Relaxed surfaces of Ba4BiFe5O13 (P63mc)

Miller indices refer to the conventional cell with roughly a = 5.8 Å, c = 24.0 Å. A slab's termination, or an adsorbate's site, needn't be the most stable one. Unless it was free, the lattice is the bulk crystal's, which may come from another functional.

A (10-10) slab (24 Ba, 6 Bi, 30 Fe and 78 O atoms, net moment 2 μB), relaxed in r2SCAN with the first 51 atoms held:
138
Lattice="5.7466 0 0 0 24.2788 0 0 0 30.7648" pbc="T T F"
O 1.443 4.904 12.911
O 4.303 4.904 12.911
O 1.504 19.339 12.877
O 4.243 19.339 12.877
O 2.873 2.41 13.638
Ba 0 2.833 13.745
Fe 0 5.906 13.745
Ba 0 9.236 13.745
Ba 0 14.973 13.745
Fe 0 18.046 13.745
Ba 0 21.375 13.745
O 2.873 21.861 13.696
O 2.873 9.722 13.793
O 2.873 14.549 13.852
O 1.504 7.2 14.613
O 4.243 7.2 14.613
O 1.443 17.043 14.578
O 4.303 17.043 14.578
O 2.873 0.075 15.404
Fe 2.873 1.934 15.404
O 0 4.904 15.411
Bi 2.873 5.641 15.404
Fe 2.873 8.671 15.404
Ba 2.873 12.434 15.404
Fe 2.873 15.899 15.404
Ba 2.873 19.234 15.404
Fe 2.873 22.545 15.404
O 0 19.339 15.481
O 1.479 9.722 16.209
O 4.268 9.722 16.209
O 1.529 14.549 16.18
O 4.217 14.549 16.18
O 1.344 2.41 16.287
O 4.403 2.41 16.287
O 1.395 21.861 16.257
O 4.352 21.861 16.257
O 2.873 7.2 16.985
Ba 0 0.294 17.063
Fe 0 3.76 17.063
Ba 0 7.095 17.063
Fe 0 10.406 17.063
O 0 12.214 17.063
Fe 0 14.073 17.063
O 2.873 17.043 17.055
Bi 0 17.781 17.063
Fe 0 20.81 17.063
O 1.43 4.904 17.888
O 4.317 4.904 17.888
O 1.37 19.339 17.853
O 4.377 19.339 17.853
O 0 2.41 18.614
O 3.062 5.039 7.735
O 3.569 19.106 8.011
Ba 2.909 21.313 8.68
Ba 2.796 2.879 8.801
O 0.211 21.804 8.811
O 0.002 2.361 8.933
O 5.649 9.945 8.904
Ba 2.896 9.449 8.966
Fe 2.983 6.121 9.098
Ba 2.906 14.595 9.12
Fe 2.902 17.896 9.123
O 1.383 16.827 9.234
O 5.355 14.314 9.288
O 1.443 7.24 9.607
O 4.384 7.27 9.726
O 4.161 16.766 9.975
Fe 0.123 15.853 10.237
Fe 5.697 8.771 10.303
Ba 5.605 19.197 10.346
Fe 5.743 22.531 10.439
Fe 5.641 1.737 10.512
O 2.571 4.896 10.517
Bi 0.243 5.683 10.559
Ba 0.008 12.075 10.562
O 2.637 19.158 10.581
O 3.249 12.368 11.1
O 4.261 21.594 11.128
O 5.389 24.274 11.13
O 1.454 2.142 11.206
O 4.144 2.5 11.214
O 1.47 9.677 11.209
O 1.326 14.592 11.31
O 4.289 9.713 11.36
O 1.482 21.881 11.37
O 0.321 17.064 12.029
Ba 2.88 0.096 12.125
O 0.095 7.158 12.061
Fe 2.852 20.716 12.073
Fe 2.925 3.795 12.176
Ba 2.938 7.294 12.192
Fe 2.755 10.652 12.152
Fe 2.423 13.539 12.345
Bi 2.654 17.619 12.273
O 1.41 12.099 13.054
Ba 2.866 2.828 18.616
Ba 2.884 21.593 18.561
Fe 2.903 5.945 18.706
Ba 2.868 9.259 18.727
Ba 2.889 15.012 18.663
Fe 2.726 18.185 18.737
O 5.709 9.743 18.808
O 5.669 14.588 18.842
O 0.03 21.79 18.768
O 1.168 17.068 19.376
O 4.363 7.149 19.537
O 1.459 7.2 19.518
O 3.916 17.213 19.923
O 2.693 19.679 20.112
O 0.551 0.017 20.219
O 2.824 4.871 20.344
Bi 0.084 5.745 20.28
Fe 0.012 1.867 20.402
Fe 0.17 15.727 20.446
Ba 0.027 19.258 20.39
Ba 5.628 12.242 20.494
Fe 0.038 22.528 20.488
Fe 5.73 8.773 20.586
O 4.058 2.072 21.123
O 1.453 14.408 21.099
O 4.328 14.655 21.126
O 4.043 22.201 21.097
O 4.156 9.637 21.168
O 1.288 10.013 21.211
O 1.408 2.446 21.442
Fe 2.94 20.721 21.626
O 1.344 21.736 21.558
Fe 2.914 3.581 21.737
O 0.09 7.224 21.814
Fe 2.84 10.722 21.75
Ba 2.564 0.14 21.932
O 5.663 16.995 21.941
Fe 2.943 13.929 21.989
Bi 3.625 17.245 22.046
Ba 2.979 6.974 22.168
O 3.436 12.272 22.449
O 3.808 19.332 22.504
O 3.157 4.68 23.075

A (11-20) slab (32 Ba, 8 Bi, 40 Fe and 104 O atoms), relaxed in r2SCAN with the first 76 atoms held:
184
Lattice="9.9533 0 0 0 24.2788 0 0 0 27.4784" pbc="T T F"
O 3.318 0.075 12.303
Ba 6.636 0.294 12.303
Fe 3.318 1.934 12.303
O 5.084 2.41 12.303
Ba 0 2.833 12.303
Fe 6.636 3.76 12.303
O 8.287 4.904 12.303
Bi 3.318 5.641 12.303
Fe 0 5.906 12.303
Ba 6.636 7.095 12.303
O 1.736 7.2 12.303
Fe 3.318 8.671 12.303
Ba 0 9.236 12.303
O 4.928 9.722 12.303
Fe 6.636 10.406 12.303
O 6.636 12.214 12.303
Ba 3.318 12.434 12.303
Fe 6.636 14.073 12.303
O 4.87 14.549 12.303
Ba 0 14.973 12.303
Fe 3.318 15.899 12.303
O 1.667 17.043 12.303
Bi 6.636 17.781 12.303
Fe 0 18.046 12.303
Ba 3.318 19.234 12.303
O 8.217 19.339 12.303
Fe 6.636 20.81 12.303
Ba 0 21.375 12.303
O 5.025 21.861 12.303
Fe 3.318 22.545 12.303
O 7.412 2.41 13.647
O 2.542 14.549 13.647
O 0.833 4.904 13.746
O 5.81 4.904 13.732
O 4.109 7.2 13.672
O 2.513 9.722 13.697
O 4.143 17.043 13.732
O 9.12 17.043 13.746
O 5.845 19.339 13.672
O 7.441 21.861 13.697
O 2.435 2.41 13.832
O 9.085 7.2 13.806
O 7.489 9.722 13.781
O 7.518 14.549 13.832
O 0.868 19.339 13.806
O 2.464 21.861 13.781
O 8.294 0.075 15.176
Ba 1.659 0.294 15.176
Fe 8.294 1.934 15.176
O 0.107 2.41 15.176
Ba 4.977 2.833 15.176
Fe 1.659 3.76 15.176
O 3.31 4.904 15.176
Bi 8.294 5.641 15.176
Fe 4.977 5.906 15.176
Ba 1.659 7.095 15.176
O 6.713 7.2 15.176
Fe 8.294 8.671 15.176
Ba 4.977 9.236 15.176
O 9.905 9.722 15.176
Fe 1.659 10.406 15.176
O 1.659 12.214 15.176
Ba 8.294 12.434 15.176
Fe 1.659 14.073 15.176
O 9.846 14.549 15.176
Ba 4.977 14.973 15.176
Fe 8.294 15.899 15.176
O 6.643 17.043 15.176
Bi 1.659 17.781 15.176
Fe 4.977 18.046 15.176
Ba 8.294 19.234 15.176
O 3.24 19.339 15.176
Fe 1.659 20.81 15.176
Ba 4.977 21.375 15.176
O 0.049 21.861 15.176
Fe 8.294 22.545 15.176
O 5.846 5.147 8.166
O 8.855 7.227 8.185
O 4.107 17.285 8.166
O 1.098 19.368 8.185
O 7.064 1.357 8.421
O 2.6 9.5 8.354
O 2.89 13.494 8.423
O 7.353 21.639 8.354
Bi 7.733 5.633 9.039
Bi 2.22 17.773 9.039
O 3.089 4.791 9.108
O 6.864 16.931 9.108
Ba 1.427 7.183 9.224
Ba 8.526 19.323 9.224
O 0.23 2.52 9.29
Ba 5.249 2.703 9.303
O 9.723 14.659 9.29
Ba 4.704 14.842 9.303
Fe 8.424 1.732 9.501
Fe 4.707 5.736 9.532
Ba 4.816 9.281 9.451
O 9.829 9.682 9.509
Fe 1.6 10.458 9.505
Fe 1.529 13.87 9.501
Fe 5.246 17.876 9.532
Ba 5.137 21.421 9.451
O 0.124 21.822 9.51
Fe 8.353 22.597 9.505
O 6.617 7.337 9.631
Fe 8.396 8.431 9.624
O 3.336 19.477 9.631
Fe 1.557 20.571 9.624
Ba 1.401 0.015 9.717
Fe 1.682 3.671 9.708
Ba 8.552 12.155 9.717
Fe 8.271 15.81 9.708
O 8.904 0.018 10.316
O 1.048 12.157 10.318
O 2.594 2.289 10.62
O 7.359 14.429 10.62
O 3.952 7.121 10.717
O 7.388 9.858 10.661
O 6.001 19.26 10.717
O 2.565 21.998 10.661
O 7.484 2.547 10.921
O 5.576 4.843 10.947
O 0.967 4.887 10.928
O 2.469 14.687 10.921
O 4.377 16.982 10.947
O 8.987 17.027 10.928
O 9.143 7.277 10.958
O 2.472 9.74 11.013
O 0.811 19.416 10.958
O 7.481 21.88 11.013
O 0.599 4.843 16.531
O 5.943 4.887 16.55
O 4.166 7.277 16.52
O 7.449 9.74 16.465
O 9.354 16.982 16.531
O 5.788 19.416 16.52
O 2.505 21.88 16.465
O 2.508 2.547 16.558
O 7.446 14.687 16.557
O 4.011 17.027 16.55
O 8.929 7.121 16.761
O 2.412 9.858 16.818
O 1.024 19.26 16.761
O 7.541 21.998 16.818
O 7.571 2.289 16.858
O 2.382 14.429 16.858
O 3.928 0.018 17.162
O 6.025 12.157 17.161
Ba 6.377 0.015 17.762
Fe 6.659 3.671 17.77
O 1.641 7.337 17.847
Ba 3.575 12.155 17.761
Fe 3.295 15.81 17.77
O 8.313 19.477 17.848
Fe 9.683 5.736 17.946
Fe 3.419 8.431 17.855
Fe 0.27 17.876 17.946
Fe 6.534 20.571 17.854
Fe 3.447 1.732 17.978
Ba 9.793 9.281 18.028
O 4.853 9.682 17.969
Fe 6.576 10.458 17.973
Fe 6.506 13.87 17.977
Ba 0.16 21.421 18.028
O 5.1 21.822 17.969
Fe 3.377 22.597 17.973
O 5.207 2.52 18.188
Ba 0.272 2.703 18.176
O 4.747 14.659 18.188
Ba 9.681 14.842 18.175
Ba 6.403 7.183 18.255
Ba 3.55 19.323 18.255
O 8.066 4.791 18.371
Bi 2.757 5.633 18.439
O 1.887 16.931 18.37
Bi 7.196 17.773 18.439
O 2.087 1.357 19.057
O 7.577 9.5 19.124
O 7.866 13.494 19.055
O 2.377 21.639 19.124
O 0.87 5.147 19.313
O 3.878 7.227 19.294
O 9.083 17.285 19.312
O 6.075 19.368 19.294

A (10-10) slab (24 Ba, 6 Bi, 30 Fe and 78 O atoms), relaxed in r2SCAN with the first 74 atoms held:
138
Lattice="5.7466 0 0 0 24.2788 0 0 0 32.3889" pbc="T T F"
O 0 0.075 12.877
Fe 0 1.934 12.877
O 2.873 4.904 12.884
Bi 0 5.641 12.877
Fe 0 8.671 12.877
Ba 0 12.434 12.877
Fe 0 15.899 12.877
Ba 0 19.234 12.877
Fe 0 22.545 12.877
O 2.873 19.339 12.954
O 1.395 9.722 13.682
O 4.352 9.722 13.682
O 1.344 14.549 13.653
O 4.403 14.549 13.653
O 1.479 21.861 13.73
O 4.268 21.861 13.73
O 1.529 2.41 13.76
O 4.217 2.41 13.76
Ba 2.873 0.294 14.536
Fe 2.873 3.76 14.536
Ba 2.873 7.095 14.536
O 0 7.2 14.458
Fe 2.873 10.406 14.536
O 2.873 12.214 14.536
Fe 2.873 14.073 14.536
O 0 17.043 14.528
Bi 2.873 17.781 14.536
Fe 2.873 20.81 14.536
O 1.504 19.339 15.326
O 4.243 19.339 15.326
O 1.443 4.904 15.361
O 4.303 4.904 15.361
O 2.873 2.41 16.087
O 2.873 21.861 16.146
Ba 0 2.833 16.194
Fe 0 5.906 16.194
Ba 0 9.236 16.194
O 2.873 9.722 16.243
Ba 0 14.973 16.194
Fe 0 18.046 16.194
Ba 0 21.375 16.194
O 2.873 14.549 16.301
O 1.443 17.043 17.028
O 4.303 17.043 17.028
O 1.504 7.2 17.063
O 4.243 7.2 17.063
O 2.873 0.075 17.853
Fe 2.873 1.934 17.853
O 0 4.904 17.861
Bi 2.873 5.641 17.853
Fe 2.873 8.671 17.853
Ba 2.873 12.434 17.853
Fe 2.873 15.899 17.853
Ba 2.873 19.234 17.853
O 0 19.339 17.931
Fe 2.873 22.545 17.853
O 1.529 14.549 18.629
O 4.217 14.549 18.629
O 1.344 2.41 18.736
O 4.403 2.41 18.736
O 1.479 9.722 18.659
O 4.268 9.722 18.659
O 1.395 21.861 18.707
O 4.352 21.861 18.707
O 2.873 7.2 19.435
Ba 0 0.294 19.512
Fe 0 3.76 19.512
Ba 0 7.095 19.512
Fe 0 10.406 19.512
O 0 12.214 19.512
Fe 0 14.073 19.512
O 2.873 17.043 19.504
Bi 0 17.781 19.512
Fe 0 20.81 19.512
O 2.873 0.37 7.856
Fe 2.873 2.197 7.964
O 0 19.255 8.135
Ba 2.873 19.418 8.12
Fe 2.873 22.892 8.292
O 1.346 2.696 8.723
O 4.4 2.696 8.723
O 1.469 21.835 8.697
O 4.278 21.835 8.697
Ba 0 0.484 9.103
Fe 0 20.923 9.441
O 2.873 17.186 9.605
Bi 0 17.869 9.716
Fe 0 3.83 9.855
O 1.419 4.876 10.529
O 4.328 4.876 10.529
O 1.394 19.381 10.459
O 4.353 19.381 10.459
O 0 2.328 11.073
O 0 21.887 11.144
Ba 2.873 15.109 11.227
Ba 2.873 2.802 11.255
Fe 2.873 5.85 11.314
Fe 2.873 18.142 11.262
Ba 2.873 21.477 11.293
Ba 2.873 9.211 11.362
O 0 9.821 11.392
O 0 14.838 11.43
O 1.442 7.174 12.13
O 4.305 7.174 12.13
O 1.45 17.055 12.185
O 4.297 17.055 12.185
O 1.45 4.916 20.204
O 4.297 4.916 20.204
O 1.442 19.313 20.259
O 4.305 19.313 20.259
O 0 2.699 20.959
Ba 2.873 21.351 21.027
O 0 21.961 20.997
Fe 2.873 6.002 21.127
Ba 2.873 9.338 21.096
Ba 2.873 14.941 21.134
Fe 2.873 17.989 21.075
Ba 2.873 2.969 21.161
O 0 9.748 21.245
O 0 14.467 21.316
O 1.394 7.241 21.93
O 4.353 7.241 21.93
O 1.419 17.015 21.86
O 4.328 17.015 21.86
Fe 0 15.969 22.534
Bi 0 5.729 22.672
O 2.873 5.047 22.784
Fe 0 8.783 22.948
Ba 0 12.624 23.286
O 1.468 9.696 23.692
O 4.278 9.696 23.692
O 1.346 14.836 23.666
O 4.4 14.836 23.666
Fe 2.873 10.752 24.097
O 0 7.115 24.254
Ba 2.873 7.279 24.268
Fe 2.873 14.336 24.425
O 2.873 12.509 24.532

A (10-14) slab (24 Ba, 6 Bi, 30 Fe and 78 O atoms, net moment 1.6 μB), relaxed in r2SCAN with the first 55 atoms held:
138
Lattice="5.7466 0 0 0 31.3964 0 0 0 27.3453" pbc="T T F"
Fe 2.873 4.932 11.521
Fe 0 2.468 11.646
O 1.443 6.34 11.608
O 4.303 6.34 11.608
Fe 0 7.644 11.599
Fe 0 23.342 11.599
O 1.504 9.195 11.748
O 4.243 9.195 11.748
Fe 0 13.227 11.887
Fe 2.873 10.833 12.069
O 1.479 12.157 12.113
O 4.268 12.157 12.113
O 1.395 27.886 12.076
O 4.352 27.886 12.076
O 0 21.51 12.253
Bi 2.873 22.085 12.714
Fe 0 19.579 12.804
O 0 14.626 13.033
O 0 17.55 13.148
O 1.504 23.792 13.091
O 4.243 23.792 13.091
Fe 2.873 27.873 13.17
Ba 0 30.493 13.173
O 0 1.717 13.314
Ba 2.873 2.112 13.5
O 2.873 4.77 13.523
Ba 2.873 17.81 13.5
Ba 2.873 7.511 13.636
Ba 0 10.219 13.711
Ba 0 25.917 13.711
O 0 7.543 13.762
Bi 0 5.335 13.997
O 2.873 10.625 13.981
O 2.873 26.262 14.056
Fe 0 16.063 14.212
O 1.43 19.94 14.168
O 4.317 19.94 14.168
O 2.873 29.272 14.316
Ba 2.873 13.743 14.455
Fe 2.873 24.428 14.635
Ba 0 22.158 14.919
O 2.873 22.288 14.926
O 1.344 0.241 15.114
O 4.403 0.241 15.114
O 1.529 15.871 15.196
O 4.217 15.871 15.196
Fe 0 1.777 15.37
Fe 2.873 4.488 15.448
Fe 2.873 20.187 15.448
O 1.43 3.185 15.457
O 4.317 3.185 15.457
Fe 2.873 30.709 15.495
O 1.37 6.039 15.597
O 4.377 6.039 15.597
Fe 2.873 10.071 15.735
O 1.521 14.906 7.85
O 5.046 12.558 8.244
Fe 2.694 16.211 8.255
Fe 5.659 14.233 8.458
O 4.401 31.338 8.453
O 3.555 24.171 8.569
O 4.32 15.531 8.67
Bi 5.506 25.396 8.82
O 2.229 17.662 9.237
O 2.814 20.747 9.152
Fe 2.88 22.65 9.318
Ba 3.079 2.11 9.449
O 4.321 27.005 9.385
Ba 2.811 13.034 9.457
O 1.229 27.061 9.451
Ba 2.865 29.16 9.471
Fe 5.642 31.229 9.637
O 2.86 4.993 9.717
Ba 0.031 5.259 9.707
O 0.373 7.94 9.678
Ba 5.595 10.506 9.732
Ba 5.654 20.804 9.682
O 2.721 10.506 9.788
O 1.609 0.14 9.881
O 1.239 23.014 10.145
Bi 2.638 8.352 10.174
Fe 2.743 19.198 10.206
O 5.536 29.539 10.221
O 0.37 14.119 10.308
Ba 0.035 16.835 10.585
O 4.072 22.722 10.743
Fe 5.725 27.739 10.693
O 4.93 0.959 10.848
Ba 2.771 25.469 10.945
O 5.602 25.203 10.999
O 4.278 18.98 11.233
O 1.559 3.323 11.278
O 4.316 3.589 11.399
O 1.318 19.17 11.393
O 1.387 24.51 15.84
Bi 5.357 18.564 15.864
O 1.529 8.84 16.013
O 3.2 18.322 16.048
Fe 0.025 7.617 16.051
O 4.419 9.097 16.092
O 4.259 24.744 16.149
O 2.071 11.637 16.368
Ba 3.075 27.301 16.61
Fe 2.888 16.229 16.682
O 4.618 20.423 16.814
O 5.585 27.596 17.025
O 2.808 14.416 17.142
O 1.816 20.708 17.09
Fe 0.122 24.678 17.186
O 2.914 29.953 17.169
Ba 5.727 30.233 17.195
O 5.407 1.56 17.315
O 2.957 4.426 17.555
Ba 0.117 4.489 17.558
Ba 2.957 7.066 17.576
O 4.621 12.247 17.56
Ba 2.888 23.137 17.632
Bi 3.295 2.282 17.687
Fe 2.858 12.642 17.76
Ba 0.124 14.423 17.845
O 0.025 7.23 17.881
O 5.712 22.843 17.917
Ba 0.328 10.405 18.046
O 1.63 16.937 18.033
Fe 0.222 20.997 18.015
O 4.411 16.847 18.055
Fe 0.125 17.781 18.504
O 1.183 25.482 18.46
Fe 0.751 27.28 18.616
Ba 3.011 19.004 18.717
O 1.578 12.474 18.995
Fe 2.622 30.328 19.028
O 1.401 0.33 19.171
O 0.166 19.515 19.176
O 1.706 28.698 19.222
Fe 5.478 1.092 19.283
O 4.298 31.066 19.346
O 4.508 2.697 19.409

A (0001) slab (8 Ba, 2 Bi, 10 Fe and 26 O atoms), relaxed in r2SCAN with the first 28 atoms held:
46
Lattice="5.7466 0 0 -2.8733 4.9767 0 0 0 38.2701" pbc="T T F"
O 1.443 0.833 12.728
O 4.303 0.833 12.728
O 2.873 3.31 12.728
Bi 0 3.318 13.466
Fe 0 0 13.731
Ba 2.873 1.659 14.92
O 0 1.736 15.025
O -1.37 4.109 15.025
O 1.37 4.109 15.025
Fe 0 3.318 16.495
Ba 0 0 17.061
O -1.395 2.513 17.547
O 1.395 2.513 17.547
O 0 4.928 17.547
Fe 2.873 1.659 18.231
O 2.873 1.659 20.039
Ba 0 3.318 20.259
Fe 2.873 1.659 21.898
O -1.344 2.542 22.374
O 1.344 2.542 22.374
O 0 4.87 22.374
Ba 0 0 22.798
Fe 0 3.318 23.724
O 0 1.667 24.868
O -1.43 4.143 24.868
O 1.43 4.143 24.868
Bi 2.873 1.659 25.606
Fe 0 0 25.871
O 0 3.318 7.85
Ba 2.873 1.659 8.261
Fe 0 3.318 9.627
O 2.873 0.088 10.237
O 1.513 2.444 10.237
O 4.234 2.444 10.237
Ba 0 0 10.644
Fe 2.873 1.659 11.602
Ba 0 3.318 27.027
O 1.503 0.868 27.161
O 4.244 0.868 27.161
O 2.873 3.241 27.161
Fe 2.873 1.659 28.637
Ba 0 0 29.253
O 2.873 0.031 29.647
O 1.463 2.473 29.647
O 4.283 2.473 29.647
Fe 0 3.318 30.214
